Relaxed structures: R-3m KBiS2(10-11) on P-3m1 CaZn2P2(10-11)

2 cells of KBiS2(10-11) on 2 of CaZn2P2(10-11), with [01-1-1] along [2-1-1-3]; the film is strained by +2.3% and −2.5% in the plane and +0.1% along its normal. The learned potential PET-MAD placed the film on the substrate, for up to three pairs of terminations. DFT then relaxed up to 6 Å on each side of the interface, with the rest of the substrate held and the rest of the film rigid, and the same atoms of each slab alone.

The interface (12 Bi, 16 Ca, 12 K, 32 P, 24 S and 32 Zn atoms), relaxed in r2SCAN+rVV10:
128
Lattice="2.0019 7.6242 0 -8.0074 0 0 0 0 60.48" pbc="T T F"
Zn -6.006 0.919 7.725
Zn -2.003 0.919 7.725
P -4.005 2.108 7.887
P -0.001 2.108 7.887
Ca -6.01 4.2 8.162
Ca -2.006 4.2 8.162
P -4.008 6.285 8.307
P -0.005 6.285 8.307
Zn -6.008 7.332 9.176
Zn -2.005 7.332 9.176
Zn -4.003 2.478 10.299
Zn 0.001 2.478 10.299
P -6.007 3.659 11.014
P -2.003 3.659 11.014
Ca -4.006 5.782 11.242
Ca -0.002 5.782 11.242
P -4.006 0.268 11.493
P -0.002 0.268 11.493
Zn -6.006 1.433 12.159
Zn -2.002 1.433 12.159
Zn -6.006 4.094 13.396
Zn -2.002 4.094 13.396
P -4.004 5.247 14.105
P 0 5.247 14.105
Ca -6.006 7.364 14.321
Ca -2.002 7.364 14.321
P -6.006 1.857 14.538
P -2.002 1.857 14.538
Zn -4.004 3.01 15.247
Zn 0 3.01 15.247
Zn -4.004 5.671 16.484
Zn 0 5.671 16.484
P -6.006 6.824 17.193
P -2.002 6.824 17.193
Ca -6.006 1.317 17.409
Ca -2.002 1.317 17.409
P -4.004 3.433 17.626
P 0 3.433 17.626
Zn -6.006 4.587 18.335
Zn -2.002 4.587 18.335
Zn -6.006 7.248 19.572
Zn -2.002 7.248 19.572
P -6.006 0.777 20.281
P -2.002 0.777 20.281
Ca -4.004 2.894 20.498
Ca 0 2.894 20.498
P -6.006 5.01 20.714
P -2.002 5.01 20.714
Zn -4.004 6.163 21.423
Zn 0 6.163 21.423
Zn -6.006 1.201 22.66
Zn -2.002 1.201 22.66
P -4.004 2.354 23.369
P 0 2.354 23.369
Ca -6.006 4.471 23.586
Ca -2.002 4.471 23.586
P -4.004 6.587 23.802
P 0 6.587 23.802
Zn -4.004 0.116 24.511
Zn 0 0.116 24.511
Zn -4.006 2.734 25.753
Zn -0.001 2.744 25.753
P -6.003 3.898 26.41
P -2.008 3.896 26.415
Ca -4.004 6.062 26.61
Ca 0 6.048 26.663
P -4.001 0.531 26.94
P -0.001 0.527 26.93
Zn -6.013 1.654 27.657
Zn -1.993 1.662 27.656
Zn -6.062 4.457 28.696
Zn -1.948 4.474 28.696
P -4.006 5.521 29.426
P 0 5.501 29.561
Zn -4.008 3.193 30.007
Ca -1.972 7.554 30.002
Ca 1.975 7.561 29.973
P -6.02 2.07 30.075
P -1.987 2.084 30.089
Zn 0.006 3.303 30.278
Bi -4.006 5.299 32.323
S -5.959 6.87 32.71
S -2.079 6.9 32.735
K -6.052 1.597 33.609
K -1.984 1.561 33.561
S -4.013 3.824 34.72
S -0.028 3.858 34.661
Bi -6.095 5.588 35.522
Bi -1.949 5.592 35.524
S -4.027 7.444 36.419
S -0.015 7.452 36.358
K -0.009 2.141 37.224
K -4.034 2.116 37.253
S -6.025 4.541 38.051
S -2.021 4.541 38.051
Bi -4.024 6.321 38.977
Bi -0.02 6.321 38.977
S -4.023 0.477 39.904
S -0.019 0.477 39.904
K -6.024 2.798 40.735
K -2.021 2.798 40.735
S -4.023 5.121 41.566
S -0.019 5.121 41.566
Bi -6.025 6.901 42.492
Bi -2.022 6.901 42.492
S -6.024 1.056 43.419
S -2.021 1.056 43.419
K -4.023 3.378 44.25
K -0.019 3.378 44.25
S -6.025 5.7 45.08
S -2.021 5.7 45.08
Bi -4.024 7.48 46.007
Bi -0.02 7.48 46.007
S -4.023 1.636 46.934
S -0.019 1.636 46.934
K -2.023 3.986 47.731
K -6.029 3.972 47.807
S -4.02 6.302 48.553
S -0.027 6.317 48.702
Bi -0.098 0.474 49.541
Bi -3.928 0.501 49.556
S -2.006 2.268 50.332
S -6.049 2.249 50.692
K -3.95 4.574 51.243
K -0.093 4.603 51.487
S -5.964 6.822 52.067
S -2.066 6.918 52.119
Bi -6.057 0.659 52.772

The strained slab of R-3m KBiS2(10-11) alone (12 Bi, 12 K and 24 S atoms), relaxed in r2SCAN+rVV10:
48
Lattice="2.0019 7.6242 0 -8.0074 0 0 0 0 33.6" pbc="T T F"
Bi -3.997 5.518 6.546
S -5.989 6.89 7.189
S -2.087 6.981 7.242
K -1.952 1.59 7.809
K -6.105 1.601 8.06
S -4.004 3.928 8.617
S -0.04 3.914 8.969
Bi -6.13 5.676 9.75
Bi -1.946 5.705 9.767
S -0.017 7.49 10.586
S -4.026 7.497 10.742
K -4.026 2.207 11.485
K -0.021 2.194 11.563
S -6.03 4.543 12.358
S -2.026 4.543 12.358
Bi -4.029 6.322 13.284
Bi -0.025 6.322 13.284
S -4.028 0.478 14.211
S -0.024 0.478 14.211
K -6.03 2.8 15.042
K -2.026 2.8 15.042
S -4.028 5.122 15.873
S -0.024 5.122 15.873
Bi -6.03 6.902 16.799
Bi -2.027 6.902 16.799
S -6.03 1.058 17.726
S -2.026 1.058 17.726
K -4.028 3.379 18.557
K -0.024 3.379 18.557
S -6.03 5.702 19.388
S -2.026 5.702 19.388
Bi -4.029 7.482 20.314
Bi -0.025 7.482 20.314
S -4.028 1.637 21.241
S -0.024 1.637 21.241
K -2.028 3.988 22.039
K -6.034 3.974 22.114
S -4.025 6.303 22.86
S -0.032 6.318 23.01
Bi -0.103 0.475 23.848
Bi -3.933 0.502 23.863
S -2.011 2.27 24.639
S -6.055 2.25 25
K -3.956 4.576 25.55
K -0.098 4.605 25.794
S -5.969 6.824 26.374
S -2.071 6.919 26.426
Bi -6.062 0.66 27.079
